Relaxed crystal structures

ScHf5N5 (R3m), relaxed in r2SCAN:
{"group": "R3m", "cell": {"a": 3.2, "c": 46.807}, "sites": [["Hf", "3a", 0, 0, 0], ["Hf", "3a", 0, 0, 0.7223], ["Sc", "3a", 0, 0, 0.4453], ["Hf", "3a", 0, 0, 0.1668], ["Hf", "3a", 0, 0, 0.8902], ["Hf", "3a", 0, 0, 0.6125], ["N", "3a", 0, 0, 0.3622], ["N", "3a", 0, 0, 0.0832], ["N", "3a", 0, 0, 0.8064], ["N", "3a", 0, 0, 0.5286], ["N", "3a", 0, 0, 0.2504]]}
